Relaxed structures from a DFT study of Re on Pt's site in free-standing monolayer 1T-PtSe2

They can include metastable forms and reference structures, such as a clean host or a free molecule. Learned potentials proposed many of the starting structures, and made any amorphous part.

A slab (Pt24ReSe50, charge +2, net moment 1 μB), relaxed in r2SCAN+rVV10:
75
Lattice="18.4222 0 0 -9.2111 15.9541 0 0 0 19" pbc="T T F"
Se 16.465 1.13 7.925
Se 9.22 1.04 8.334
Se 12.943 1.033 8.305
Se 1.71 1.066 8.329
Se 5.491 1.051 8.329
Se 0.032 4.243 8.289
Se 3.655 4.234 8.33
Se 7.365 4.241 8.313
Se 11.073 4.244 8.306
Se 14.788 4.229 8.305
Se -1.835 7.446 8.319
Se 1.822 7.448 8.33
Se 12.92 7.45 8.335
Se 5.518 7.451 8.313
Se 9.221 7.455 8.314
Se -0.011 10.643 8.33
Se -3.695 10.65 8.325
Se 3.673 10.652 8.33
Se 7.373 10.672 8.33
Se 11.046 10.673 8.329
Se -1.86 13.829 8.324
Se 1.846 13.821 8.319
Se 5.553 13.805 8.289
Se -5.577 13.856 8.306
Se 9.144 13.94 8.33
Re 17.993 0.247 9.523
Pt 3.598 0.026 9.629
Pt 7.349 0.002 9.649
Pt 14.847 0.004 9.587
Pt 16.631 3.096 9.587
Pt 5.518 3.188 9.642
Pt 9.217 3.185 9.636
Pt 12.919 3.177 9.619
Pt -3.667 6.356 9.641
Pt -0.002 6.369 9.648
Pt 3.68 6.376 9.638
Pt 7.371 6.38 9.628
Pt 11.061 6.38 9.637
Pt -1.854 9.578 9.647
Pt 5.529 9.579 9.638
Pt 9.209 9.581 9.643
Pt 12.884 9.589 9.65
Pt -3.722 12.785 9.635
Pt -0.01 12.771 9.646
Pt 3.695 12.772 9.648
Pt 10.988 12.825 9.63
Pt 1.874 15.952 9.64
Pt 1.831 3.19 9.678
Pt 1.837 9.576 9.65
Pt 7.365 12.773 9.678
Se -1.825 5.217 10.927
Se 9.213 5.317 10.95
Se -5.586 11.741 10.946
Se -3.75 14.922 10.946
Se 3.781 14.926 10.927
Se -7.557 14.999 10.896
Se 3.674 2.131 10.988
Se 7.365 2.139 10.963
Se 11.079 2.137 10.954
Se 14.771 2.108 10.953
Se 1.849 5.319 10.985
Se 5.531 5.32 10.959
Se 12.9 5.291 10.954
Se -3.695 8.49 10.962
Se -0.01 8.497 10.971
Se 3.694 8.504 10.957
Se 7.369 8.504 10.959
Se 11.042 8.506 10.964
Se -1.871 11.717 10.961
Se 1.848 11.715 10.971
Se 5.529 11.694 10.985
Se 9.203 11.707 10.989
Se 0.011 14.91 10.961
Se 0.009 2.116 11.074
Se 7.383 14.888 11.075

A slab (Pt24ReSe50, net moment 3 μB), relaxed in r2SCAN+rVV10:
75
Lattice="18.4222 0 0 -9.2111 15.9541 0 0 0 19" pbc="T T F"
Se 1.864 1.077 8.128
Se 16.558 1.077 8.127
Se 9.211 13.8 8.125
Se 5.522 1.059 8.174
Se 9.211 1.06 8.174
Se 12.9 1.059 8.173
Se 0 4.255 8.181
Se 3.679 4.254 8.174
Se 7.368 4.254 8.168
Se 11.054 4.254 8.167
Se 14.744 4.253 8.173
Se -1.839 7.446 8.182
Se 1.839 7.446 8.182
Se 5.523 7.447 8.174
Se 9.211 7.446 8.168
Se 12.899 7.448 8.174
Se -3.682 10.639 8.182
Se 0 10.636 8.185
Se 3.683 10.639 8.182
Se 7.367 10.641 8.172
Se 11.055 10.642 8.173
Se -5.526 13.827 8.18
Se -1.844 13.824 8.182
Se 1.844 13.824 8.182
Se 5.526 13.827 8.179
Pt 3.683 0 9.501
Pt 7.365 0 9.5
Pt 11.057 0 9.5
Pt 14.739 0 9.5
Pt -1.841 3.19 9.5
Pt 1.842 3.19 9.501
Pt 5.525 3.19 9.493
Pt 9.211 3.19 9.493
Pt 12.898 3.19 9.492
Pt -3.682 6.379 9.5
Pt 0 6.38 9.508
Pt 3.683 6.379 9.501
Pt 7.369 6.382 9.493
Pt 11.054 6.382 9.493
Pt -5.528 9.576 9.5
Pt -1.842 9.573 9.507
Pt 1.843 9.573 9.507
Pt 5.529 9.576 9.5
Pt 9.211 9.574 9.492
Pt -7.369 12.764 9.5
Pt -3.686 12.765 9.509
Pt 0 12.764 9.507
Pt 3.686 12.764 9.508
Pt 7.369 12.764 9.5
Re 9.211 15.951 9.5
Se 3.685 2.128 10.821
Se 7.368 2.13 10.818
Se 11.055 2.13 10.818
Se 14.737 2.127 10.82
Se -1.844 5.313 10.827
Se 1.844 5.313 10.828
Se 5.529 5.315 10.819
Se 9.211 5.318 10.815
Se 12.894 5.315 10.818
Se -3.688 8.507 10.826
Se 0 8.508 10.833
Se 3.688 8.508 10.827
Se 7.372 8.509 10.818
Se 11.05 8.509 10.818
Se -5.533 11.701 10.827
Se -1.843 11.7 10.833
Se 1.843 11.701 10.833
Se 5.533 11.701 10.826
Se 9.211 11.699 10.82
Se -3.688 14.895 10.827
Se 0.001 14.895 10.826
Se 3.689 14.895 10.826
Se 0 2.152 10.873
Se -7.346 14.877 10.875
Se 7.346 14.877 10.875

A slab (Pt24ReSe50, charge +1, net moment 2 μB), relaxed in r2SCAN+rVV10:
75
Lattice="18.4222 0 0 -9.2111 15.9541 0 0 0 19" pbc="T T F"
Se 16.572 1.18 7.969
Se 14.731 4.293 8.139
Se 9.135 13.81 8.139
Se 1.716 1.019 8.22
Se 5.495 1.042 8.189
Se 9.242 1.039 8.189
Se 13.005 1.03 8.196
Se 3.648 4.225 8.186
Se 7.358 4.225 8.178
Se 11.063 4.236 8.166
Se 0.005 4.287 8.154
Se 5.512 7.43 8.174
Se 9.203 7.432 8.167
Se -1.848 7.472 8.182
Se 1.83 7.457 8.187
Se 12.891 7.464 8.178
Se -0.003 10.649 8.191
Se 3.681 10.648 8.197
Se 7.359 10.635 8.19
Se 11.037 10.646 8.179
Se -3.697 10.651 8.184
Se -5.567 13.834 8.173
Se -1.849 13.827 8.181
Se 1.871 13.823 8.183
Se 5.572 13.804 8.186
Pt -1.849 3.234 9.449
Pt 3.613 0 9.501
Pt 7.363 0 9.501
Pt 11.114 0 9.5
Pt 14.901 0 9.5
Re 18.071 0.002 9.501
Pt 1.797 3.175 9.511
Pt 5.504 3.174 9.504
Pt 9.217 3.176 9.498
Pt 12.92 3.186 9.481
Pt -3.691 6.399 9.498
Pt -0.008 6.399 9.507
Pt 3.667 6.365 9.499
Pt 7.36 6.36 9.493
Pt 11.051 6.373 9.489
Pt -1.852 9.593 9.512
Pt 1.839 9.581 9.515
Pt 5.52 9.554 9.506
Pt 9.203 9.555 9.497
Pt 12.878 9.59 9.506
Pt -3.708 12.781 9.499
Pt 0.005 12.778 9.505
Pt 3.708 12.768 9.52
Pt 11.007 12.78 9.493
Pt 7.361 12.72 9.553
Se 3.645 2.121 10.83
Se 7.363 2.127 10.822
Se 11.083 2.13 10.819
Se 14.784 2.149 10.815
Se -1.852 5.318 10.814
Se 1.827 5.308 10.826
Se 5.514 5.303 10.82
Se 9.208 5.304 10.812
Se 12.892 5.305 10.806
Se -3.699 8.523 10.83
Se -0.008 8.522 10.837
Se 3.68 8.491 10.826
Se 7.363 8.482 10.822
Se 11.04 8.496 10.818
Se -5.564 11.73 10.817
Se -1.853 11.729 10.826
Se 1.852 11.719 10.837
Se 9.215 11.667 10.85
Se -7.496 14.937 10.783
Se -3.717 14.913 10.813
Se 0.031 14.915 10.812
Se 3.794 14.924 10.805
Se -0.076 2.145 10.865
Se 5.519 11.661 10.863
Se 7.361 14.775 11.031

A slab (Pt24ReSe50, charge +1), relaxed in r2SCAN+rVV10:
75
Lattice="18.4222 0 0 -9.2111 15.9541 0 0 0 19" pbc="T T F"
Se 16.45 1.139 7.938
Se 12.934 1.036 8.335
Se 14.782 4.235 8.336
Se 0.044 4.254 8.332
Se 5.549 13.789 8.331
Se 9.217 1.044 8.38
Se 1.72 1.099 8.391
Se 5.492 1.06 8.38
Se 7.374 4.243 8.369
Se 11.071 4.245 8.355
Se 3.688 4.263 8.368
Se -1.838 7.449 8.357
Se 5.53 7.444 8.36
Se 9.224 7.447 8.369
Se 12.916 7.45 8.381
Se 1.832 7.454 8.379
Se -0.014 10.644 8.369
Se 3.672 10.641 8.378
Se 7.363 10.63 8.368
Se -3.703 10.651 8.364
Se 11.04 10.668 8.381
Se -1.865 13.835 8.363
Se 1.841 13.822 8.356
Se -5.586 13.861 8.351
Se 9.12 13.916 8.39
Re 17.98 0.257 9.517
Pt -1.787 3.103 9.608
Pt 5.629 15.951 9.607
Pt 3.595 0.029 9.676
Pt 7.347 0.004 9.694
Pt 1.846 3.208 9.719
Pt 5.521 3.192 9.697
Pt 9.222 3.184 9.687
Pt 12.924 3.175 9.657
Pt -3.665 6.356 9.68
Pt 0.002 6.374 9.686
Pt 3.689 6.392 9.691
Pt 7.376 6.378 9.685
Pt 11.065 6.377 9.688
Pt -1.858 9.58 9.685
Pt 1.832 9.579 9.698
Pt 5.52 9.565 9.691
Pt 9.207 9.577 9.697
Pt 12.882 9.589 9.695
Pt -3.726 12.788 9.673
Pt -0.014 12.773 9.684
Pt 3.691 12.766 9.685
Pt 7.356 12.752 9.718
Pt 10.984 12.827 9.676
Pt 1.874 15.951 9.678
Se -7.571 15.008 10.924
Se 3.676 2.134 11.029
Se 7.371 2.134 11.015
Se 11.089 2.13 10.996
Se 14.785 2.1 10.969
Se -1.819 5.212 10.957
Se 1.853 5.343 11.03
Se 5.531 5.325 11.011
Se 9.221 5.313 11.005
Se 12.911 5.286 10.997
Se -3.692 8.491 11.003
Se -0.018 8.502 11.012
Se 3.679 8.513 11.02
Se 7.365 8.503 11.011
Se 11.049 8.504 11.016
Se -5.583 11.742 10.99
Se -1.874 11.719 10.998
Se 1.839 11.719 11.011
Se 5.51 11.679 11.029
Se 9.201 11.705 11.029
Se -3.748 14.919 10.989
Se 0.012 14.906 11.002
Se 3.786 14.924 10.956
Se 0.028 2.123 11.062
Se 7.386 14.869 11.061

A slab (Pt24ReSe50, charge +1, net moment 4 μB), relaxed in r2SCAN+rVV10:
75
Lattice="18.4222 0 0 -9.2111 15.9541 0 0 0 19" pbc="T T F"
Se 1.855 1.088 8.121
Se 16.562 1.079 8.107
Se 9.203 13.803 8.122
Se 5.509 1.058 8.176
Se 9.208 1.055 8.173
Se 12.906 1.055 8.164
Se 7.368 4.249 8.163
Se 11.057 4.25 8.163
Se 0.005 4.266 8.168
Se 3.679 4.26 8.169
Se 14.748 4.255 8.162
Se 5.524 7.448 8.171
Se 9.213 7.444 8.163
Se -1.84 7.453 8.179
Se 1.838 7.454 8.182
Se 12.9 7.451 8.172
Se -3.689 10.646 8.184
Se -0.005 10.642 8.186
Se 3.679 10.64 8.182
Se 7.365 10.639 8.171
Se 11.05 10.648 8.177
Se -5.543 13.834 8.185
Se -1.854 13.826 8.183
Se 1.842 13.823 8.179
Se 5.528 13.821 8.171
Pt 3.666 0.004 9.511
Pt 7.358 0 9.503
Pt 11.063 -0.001 9.497
Pt -1.83 3.185 9.485
Pt 1.842 3.197 9.497
Pt 5.523 3.19 9.492
Pt 9.214 3.186 9.491
Pt 12.907 3.184 9.485
Pt -3.679 6.376 9.496
Pt 0.001 6.385 9.507
Pt 3.684 6.382 9.5
Pt 7.372 6.376 9.488
Pt 11.058 6.377 9.49
Pt -1.846 9.576 9.51
Pt 1.84 9.577 9.512
Pt 5.527 9.572 9.5
Pt 9.21 9.568 9.492
Pt 12.891 9.577 9.503
Pt -3.696 12.769 9.515
Pt -0.003 12.768 9.509
Pt 3.688 12.763 9.508
Pt 7.368 12.756 9.503
Pt 11.042 12.767 9.513
Pt 5.545 15.949 9.489
Re 9.21 15.951 9.498
Se 3.682 2.132 10.829
Se 7.368 2.13 10.82
Se 11.065 2.127 10.816
Se 14.755 2.119 10.814
Se -1.838 5.304 10.823
Se 1.846 5.315 10.829
Se 5.532 5.314 10.818
Se 9.216 5.312 10.814
Se 12.901 5.306 10.816
Se -3.688 8.502 10.828
Se -0.002 8.509 10.837
Se 3.688 8.507 10.829
Se 7.373 8.499 10.817
Se 11.051 8.5 10.82
Se -5.537 11.698 10.837
Se -1.846 11.703 10.837
Se 1.843 11.704 10.837
Se 5.532 11.694 10.831
Se 9.207 11.687 10.831
Se -3.695 14.898 10.835
Se 0.003 14.899 10.827
Se 3.702 14.895 10.824
Se 0.009 2.147 10.876
Se -7.352 14.873 10.893
Se 7.354 14.866 10.881

A slab (Pt24ReSe50, charge +1, net moment 2 μB), relaxed in HSE06:
75
Lattice="18.4601 0 0 -9.23 15.9869 0 0 0 19" pbc="T T F"
Se 16.613 1.183 7.978
Se 14.763 4.303 8.148
Se 9.152 13.833 8.15
Se 1.719 1.021 8.236
Se 5.505 1.04 8.209
Se 9.265 1.035 8.206
Se 13.042 1.028 8.21
Se 3.651 4.233 8.204
Se 7.371 4.231 8.185
Se 11.088 4.242 8.169
Se 0.005 4.3 8.174
Se 5.519 7.449 8.188
Se 9.221 7.448 8.169
Se -1.848 7.492 8.204
Se 1.832 7.477 8.213
Se 12.922 7.482 8.185
Se -3.7 10.675 8.207
Se -0.001 10.673 8.224
Se 3.686 10.673 8.225
Se 7.371 10.663 8.205
Se 11.062 10.67 8.19
Se 1.877 13.848 8.212
Se 5.582 13.833 8.212
Se -5.576 13.861 8.196
Se -1.849 13.853 8.209
Pt -1.855 3.244 9.442
Pt 3.619 0 9.501
Pt 7.381 0 9.5
Pt 11.141 0 9.499
Pt 14.933 0 9.499
Pt 1.799 3.182 9.509
Pt 5.515 3.18 9.496
Pt 9.236 3.183 9.482
Pt 12.947 3.194 9.467
Pt -3.698 6.414 9.487
Pt -0.008 6.414 9.509
Pt 3.675 6.379 9.496
Pt 7.375 6.373 9.475
Pt 11.074 6.386 9.467
Pt -1.855 9.614 9.517
Pt 1.844 9.602 9.525
Pt 5.532 9.574 9.504
Pt 9.222 9.573 9.482
Pt 12.905 9.609 9.497
Pt -3.714 12.807 9.503
Pt 0.007 12.805 9.515
Pt 3.718 12.794 9.529
Pt 11.03 12.804 9.487
Re 8.88 15.984 9.501
Pt 7.377 12.746 9.552
Se 3.652 2.127 10.804
Se 7.381 2.136 10.791
Se 11.107 2.141 10.785
Se -0.081 2.156 10.845
Se 14.812 2.156 10.785
Se -1.86 5.326 10.786
Se 1.831 5.318 10.803
Se 5.53 5.314 10.788
Se 9.229 5.316 10.77
Se 12.916 5.317 10.767
Se -3.71 8.538 10.804
Se -0.009 8.538 10.822
Se 3.692 8.506 10.806
Se 7.382 8.496 10.787
Se 11.062 8.51 10.779
Se 1.859 11.743 10.826
Se 5.535 11.684 10.844
Se 9.236 11.685 10.82
Se -5.579 11.752 10.792
Se -1.858 11.754 10.811
Se -3.724 14.946 10.792
Se -7.512 14.962 10.765
Se 0.036 14.952 10.793
Se 3.812 14.959 10.787
Se 7.379 14.802 11.022

A slab (Pt24ReSe50, charge +1), relaxed in HSE06:
75
Lattice="18.4601 0 0 -9.23 15.9869 0 0 0 19" pbc="T T F"
Se 16.494 1.135 7.945
Se 9.24 1.045 8.409
Se 12.969 1.036 8.362
Se 1.729 1.111 8.408
Se 5.506 1.063 8.409
Se 14.818 4.238 8.362
Se 0.044 4.264 8.367
Se 3.688 4.271 8.405
Se 7.388 4.252 8.398
Se 11.095 4.253 8.382
Se -1.84 7.464 8.391
Se 1.834 7.47 8.417
Se 5.539 7.46 8.395
Se 9.242 7.463 8.399
Se 12.945 7.463 8.41
Se -3.709 10.672 8.395
Se -0.014 10.666 8.406
Se 3.678 10.664 8.417
Se 7.375 10.658 8.406
Se 11.062 10.688 8.409
Se 1.846 13.849 8.391
Se 5.559 13.817 8.367
Se -5.597 13.889 8.378
Se -1.867 13.863 8.395
Se 9.132 13.935 8.409
Re 18.021 0.254 9.509
Pt -1.79 3.11 9.616
Pt 5.641 15.983 9.615
Pt 3.601 0.031 9.678
Pt 7.364 0.005 9.702
Pt 1.848 3.215 9.73
Pt 5.533 3.199 9.705
Pt 9.241 3.19 9.693
Pt 12.952 3.18 9.661
Pt -3.672 6.367 9.687
Pt 0.001 6.388 9.7
Pt 3.694 6.404 9.705
Pt 7.39 6.392 9.694
Pt 11.088 6.389 9.693
Pt -1.862 9.599 9.697
Pt 1.835 9.599 9.714
Pt 5.531 9.586 9.705
Pt 9.226 9.596 9.705
Pt 12.908 9.608 9.702
Pt -3.734 12.814 9.68
Pt -0.014 12.8 9.697
Pt 3.699 12.792 9.701
Pt 7.37 12.78 9.731
Pt 11.004 12.853 9.678
Pt 1.881 15.984 9.687
Se -1.824 5.215 10.946
Se -7.596 15.044 10.895
Se 3.801 14.959 10.946
Se 3.682 2.137 11.014
Se 7.387 2.139 11
Se 11.113 2.136 10.979
Se 14.816 2.104 10.952
Se 5.542 5.335 11
Se 9.24 5.323 10.989
Se 12.937 5.295 10.979
Se 1.854 5.353 11.024
Se -3.701 8.505 10.989
Se -0.02 8.519 11.005
Se 3.687 8.53 11.014
Se 7.381 8.52 11
Se 11.071 8.52 11
Se -1.881 11.744 10.987
Se 1.842 11.744 11.005
Se 5.522 11.705 11.024
Se 9.22 11.73 11.014
Se -5.597 11.767 10.973
Se 0.014 14.94 10.989
Se -3.758 14.951 10.972
Se 0.028 2.121 11.055
Se 7.407 14.902 11.054

A slab (Pt24ReSe50, charge +1, net moment 4 μB), relaxed in HSE06:
75
Lattice="18.4601 0 0 -9.23 15.9869 0 0 0 19" pbc="T T F"
Se 1.868 1.088 8.139
Se 16.59 1.082 8.128
Se 9.223 13.826 8.141
Se 5.525 1.061 8.194
Se 9.228 1.057 8.19
Se 12.931 1.056 8.18
Se 0.005 4.272 8.193
Se 3.687 4.267 8.189
Se 7.385 4.26 8.18
Se 11.081 4.26 8.177
Se 14.781 4.262 8.18
Se -1.841 7.468 8.202
Se 1.842 7.468 8.205
Se 5.535 7.463 8.191
Se 9.233 7.461 8.181
Se 12.928 7.467 8.19
Se -3.695 10.668 8.208
Se -0.005 10.662 8.211
Se 3.686 10.66 8.205
Se 7.38 10.662 8.191
Se 11.074 10.67 8.195
Se 1.844 13.849 8.202
Se 5.536 13.848 8.195
Se -5.548 13.861 8.207
Se -1.856 13.853 8.208
Re 0.003 -0.001 9.503
Pt 3.685 0.003 9.508
Pt 7.378 0.001 9.502
Pt -1.835 3.193 9.488
Pt 1.85 3.201 9.498
Pt 5.539 3.198 9.488
Pt 9.236 3.193 9.484
Pt 12.934 3.191 9.479
Pt -3.685 6.389 9.494
Pt 0.003 6.396 9.508
Pt 3.693 6.394 9.499
Pt 7.389 6.391 9.485
Pt 11.082 6.39 9.484
Pt -5.541 9.595 9.503
Pt -1.849 9.594 9.513
Pt 1.845 9.594 9.513
Pt 5.54 9.591 9.5
Pt 9.231 9.589 9.49
Pt -3.7 12.793 9.518
Pt -0.003 12.792 9.513
Pt 3.694 12.787 9.51
Pt 7.384 12.783 9.501
Pt 11.07 12.792 9.51
Pt 1.856 15.984 9.494
Pt 5.55 15.981 9.49
Se 3.699 2.136 10.804
Se 7.389 2.136 10.795
Se 11.09 2.132 10.789
Se 14.782 2.124 10.79
Se -1.841 5.314 10.802
Se 1.854 5.324 10.807
Se 5.547 5.325 10.793
Se 9.238 5.323 10.786
Se 12.928 5.316 10.789
Se -3.695 8.517 10.807
Se 0 8.524 10.817
Se 3.698 8.522 10.808
Se 7.391 8.517 10.794
Se 11.075 8.516 10.795
Se -5.546 11.721 10.817
Se -1.848 11.725 10.82
Se 1.848 11.725 10.818
Se 5.547 11.718 10.809
Se 9.23 11.712 10.806
Se -3.696 14.928 10.817
Se 0.006 14.929 10.806
Se 3.708 14.924 10.804
Se 0.011 2.161 10.861
Se -7.353 14.901 10.872
Se 7.365 14.895 10.862

A slab (Pt24ReSe50, net moment 3 μB), relaxed in HSE06:
75
Lattice="18.4601 0 0 -9.23 15.9869 0 0 0 19" pbc="T T F"
Se 1.875 1.082 8.144
Se 16.586 1.082 8.144
Se 9.23 13.821 8.143
Se 5.534 1.061 8.194
Se 9.23 1.062 8.195
Se 12.926 1.061 8.194
Se 0 4.266 8.202
Se 3.686 4.262 8.194
Se 7.384 4.263 8.188
Se 11.077 4.263 8.188
Se 14.774 4.262 8.193
Se -1.843 7.462 8.204
Se 1.843 7.462 8.204
Se 5.535 7.463 8.195
Se 9.23 7.461 8.188
Se 12.925 7.463 8.195
Se -3.69 10.661 8.205
Se 0 10.658 8.208
Se 3.69 10.66 8.205
Se 7.382 10.663 8.194
Se 11.078 10.664 8.194
Se -5.536 13.854 8.203
Se -1.847 13.852 8.205
Se 1.847 13.852 8.205
Se 5.536 13.854 8.202
Re 0 -0.002 9.5
Pt 3.692 0 9.5
Pt 7.381 0 9.5
Pt 11.079 0 9.5
Pt 14.768 0 9.5
Pt -1.846 3.198 9.499
Pt 1.846 3.198 9.499
Pt 5.537 3.197 9.491
Pt 9.23 3.197 9.492
Pt 12.923 3.197 9.491
Pt -3.69 6.392 9.5
Pt 0 6.394 9.509
Pt 3.691 6.392 9.5
Pt 7.384 6.395 9.492
Pt 11.076 6.395 9.492
Pt -5.54 9.595 9.5
Pt -1.846 9.592 9.508
Pt 1.846 9.592 9.508
Pt 5.54 9.595 9.5
Pt 9.23 9.593 9.491
Pt -7.384 12.789 9.5
Pt -3.693 12.79 9.509
Pt 0 12.79 9.508
Pt 3.693 12.79 9.509
Pt 7.384 12.789 9.5
Se 3.694 2.133 10.797
Se 7.383 2.135 10.795
Se 11.077 2.135 10.795
Se 14.767 2.132 10.797
Se -1.848 5.323 10.805
Se 1.848 5.323 10.805
Se 5.54 5.326 10.795
Se 9.23 5.329 10.792
Se 12.92 5.326 10.795
Se -3.696 8.524 10.805
Se 0 8.526 10.812
Se 3.696 8.524 10.805
Se 7.388 8.525 10.796
Se 11.073 8.526 10.796
Se -5.544 11.725 10.806
Se -1.846 11.724 10.812
Se 1.847 11.724 10.812
Se 5.544 11.725 10.806
Se 9.23 11.722 10.798
Se -3.696 14.926 10.806
Se 0 14.925 10.805
Se 3.696 14.926 10.806
Se 0 2.164 10.855
Se -7.355 14.904 10.857
Se 7.355 14.904 10.856

A slab (Pt24ReSe50, charge -1, net moment 2 μB), relaxed in r2SCAN+rVV10:
75
Lattice="18.4222 0 0 -9.2111 15.9541 0 0 0 19" pbc="T T F"
Se 16.563 1.073 8.131
Se 1.86 1.099 8.159
Se 5.523 1.067 8.179
Se 9.212 1.066 8.176
Se 12.895 1.064 8.172
Se -0.002 4.258 8.172
Se 3.709 4.275 8.167
Se 7.38 4.254 8.178
Se 11.053 4.254 8.177
Se 14.737 4.255 8.172
Se -1.845 7.446 8.171
Se 1.845 7.446 8.174
Se 5.538 7.438 8.169
Se 9.217 7.435 8.179
Se 12.894 7.443 8.176
Se -3.693 10.639 8.17
Se -0.005 10.639 8.167
Se 3.685 10.633 8.174
Se 7.363 10.605 8.167
Se 11.049 10.637 8.179
Se -5.542 13.836 8.177
Se -1.85 13.832 8.17
Se 1.84 13.829 8.17
Se 5.522 13.826 8.172
Se 9.189 13.793 8.159
Re 0.002 -0.001 9.499
Pt 3.684 0.003 9.507
Pt 7.365 0.001 9.499
Pt -1.839 3.192 9.491
Pt 1.859 3.219 9.499
Pt 5.525 3.192 9.5
Pt 9.217 3.188 9.506
Pt 12.904 3.186 9.5
Pt -3.681 6.379 9.499
Pt 0.002 6.381 9.497
Pt 3.69 6.391 9.499
Pt 7.373 6.379 9.503
Pt 11.059 6.377 9.506
Pt -1.847 9.576 9.492
Pt 1.838 9.575 9.494
Pt 5.521 9.562 9.499
Pt 9.209 9.572 9.5
Pt 12.893 9.574 9.499
Pt 7.352 12.735 9.499
Pt -3.693 12.768 9.497
Pt -0.006 12.766 9.492
Pt 3.686 12.762 9.497
Pt 11.05 12.761 9.507
Pt 1.846 15.952 9.498
Pt 5.528 15.95 9.491
Se 3.689 2.127 10.826
Se 7.371 2.125 10.827
Se 11.061 2.121 10.827
Se 14.753 2.118 10.821
Se 0.022 2.16 10.838
Se -1.838 5.317 10.819
Se 1.848 5.349 10.831
Se 5.527 5.32 10.823
Se 9.217 5.314 10.83
Se 12.904 5.314 10.827
Se -3.683 8.511 10.821
Se -0.006 8.518 10.819
Se 3.673 8.515 10.829
Se 7.367 8.507 10.823
Se 11.056 8.508 10.827
Se -5.525 11.698 10.825
Se -1.842 11.699 10.82
Se 1.831 11.7 10.819
Se 5.502 11.679 10.831
Se 9.213 11.695 10.826
Se -3.683 14.89 10.825
Se -0.001 14.888 10.821
Se 3.688 14.887 10.818
Se 7.352 14.855 10.839
Se -7.35 14.879 10.869

A slab (Pt24ReSe50, charge -1, net moment 2 μB), relaxed in HSE06:
75
Lattice="18.4601 0 0 -9.23 15.9869 0 0 0 19" pbc="T T F"
Se 16.591 1.079 8.144
Se 1.869 1.114 8.185
Se 5.533 1.071 8.203
Se 9.23 1.07 8.199
Se 12.921 1.067 8.192
Se 0.004 4.27 8.196
Se 3.726 4.289 8.187
Se 7.397 4.262 8.203
Se 11.079 4.262 8.203
Se 14.767 4.264 8.191
Se -1.851 7.462 8.188
Se 1.851 7.463 8.194
Se 5.553 7.452 8.189
Se 9.238 7.45 8.204
Se 12.919 7.459 8.199
Se 7.378 10.615 8.187
Se -3.704 10.663 8.191
Se -0.006 10.662 8.184
Se 3.692 10.653 8.194
Se 11.069 10.66 8.203
Se 5.534 13.848 8.196
Se 9.2 13.811 8.186
Se -5.555 13.865 8.206
Se -1.857 13.863 8.191
Se 1.843 13.859 8.188
Pt 3.687 0.007 9.511
Pt 7.38 0.002 9.5
Pt -1.837 3.196 9.486
Pt 1.865 3.231 9.499
Pt 5.541 3.201 9.503
Pt 9.237 3.194 9.508
Pt 12.931 3.192 9.5
Pt -3.688 6.392 9.496
Pt 0.002 6.399 9.494
Pt 3.7 6.408 9.499
Pt 7.39 6.391 9.505
Pt 11.082 6.391 9.509
Pt -1.852 9.596 9.488
Pt 1.84 9.595 9.492
Pt 5.53 9.579 9.499
Pt 9.228 9.588 9.503
Pt 12.918 9.595 9.5
Pt -3.701 12.795 9.497
Pt -0.006 12.792 9.488
Pt 3.689 12.786 9.494
Pt 7.365 12.756 9.499
Pt 11.068 12.791 9.511
Re -9.227 15.985 9.498
Pt 1.85 15.985 9.496
Pt 5.543 15.98 9.486
Se 3.696 2.139 10.801
Se 7.388 2.128 10.809
Se 11.087 2.124 10.806
Se 14.785 2.122 10.79
Se 0.03 2.175 10.811
Se -1.839 5.327 10.793
Se 5.538 5.334 10.803
Se 9.237 5.325 10.812
Se 12.934 5.324 10.806
Se 1.852 5.373 10.811
Se -3.689 8.528 10.797
Se -0.008 8.537 10.793
Se 3.677 8.535 10.808
Se 7.38 8.524 10.803
Se 11.081 8.525 10.809
Se -5.537 11.723 10.805
Se -1.849 11.725 10.793
Se 1.833 11.725 10.793
Se 5.503 11.697 10.811
Se 9.226 11.717 10.802
Se -3.691 14.92 10.805
Se 0 14.917 10.797
Se 3.697 14.916 10.793
Se 7.362 14.873 10.811
Se -7.358 14.906 10.856

A slab (Pt24ReSe50, charge -2, net moment 1 μB), relaxed in r2SCAN+rVV10:
75
Lattice="18.4222 0 0 -9.2111 15.9541 0 0 0 19" pbc="T T F"
Se 5.508 13.817 8.15
Se 1.87 1.08 8.192
Se 5.551 1.083 8.179
Se 9.21 1.08 8.173
Se 12.859 1.081 8.166
Se 16.547 1.057 8.153
Se -0.008 4.243 8.172
Se 14.734 4.247 8.183
Se 3.712 4.267 8.18
Se 7.374 4.258 8.187
Se 11.05 4.259 8.182
Se -1.849 7.435 8.164
Se 1.847 7.437 8.168
Se 5.539 7.437 8.174
Se 9.213 7.441 8.182
Se 12.891 7.444 8.183
Se -3.698 10.636 8.164
Se -0.01 10.631 8.165
Se 3.682 10.626 8.166
Se 7.364 10.597 8.167
Se 11.044 10.638 8.184
Se -5.541 13.827 8.173
Se -1.848 13.836 8.167
Se 1.831 13.831 8.165
Se 9.188 13.801 8.153
Pt 3.706 0.005 9.513
Pt 7.377 0.002 9.502
Pt 1.856 3.208 9.513
Pt 5.526 3.191 9.515
Pt 9.216 3.194 9.512
Pt 12.895 3.186 9.509
Pt 16.584 3.18 9.501
Pt 0.001 6.377 9.493
Pt 3.69 6.389 9.503
Pt 7.373 6.386 9.512
Pt 11.057 6.385 9.514
Pt 14.739 6.376 9.501
Pt -1.85 9.569 9.489
Pt 1.834 9.568 9.49
Pt 5.517 9.564 9.499
Pt 9.206 9.575 9.509
Pt 12.89 9.578 9.502
Pt 7.35 12.745 9.488
Pt -3.688 12.768 9.493
Pt -0.009 12.76 9.489
Pt 3.681 12.762 9.486
Pt 11.045 12.774 9.502
Pt 5.502 15.948 9.487
Pt 1.83 15.952 9.499
Re 9.208 15.952 9.501
Se 0.018 2.15 10.847
Se 7.376 2.123 10.835
Se 11.055 2.117 10.834
Se 14.748 2.125 10.829
Se -1.836 5.315 10.819
Se 5.526 5.327 10.836
Se 9.217 5.322 10.836
Se 12.905 5.317 10.839
Se 1.843 5.353 10.834
Se -3.684 8.51 10.82
Se -0.005 8.512 10.82
Se 3.668 8.516 10.829
Se 7.36 8.516 10.835
Se 11.057 8.519 10.839
Se -5.527 11.708 10.82
Se -1.843 11.695 10.82
Se 1.833 11.696 10.814
Se 5.496 11.688 10.821
Se 9.214 11.71 10.83
Se -7.339 14.896 10.849
Se -3.654 14.875 10.834
Se -0.002 14.874 10.828
Se 3.659 14.872 10.82
Se 7.339 14.874 10.809
Se 3.7 2.137 10.85
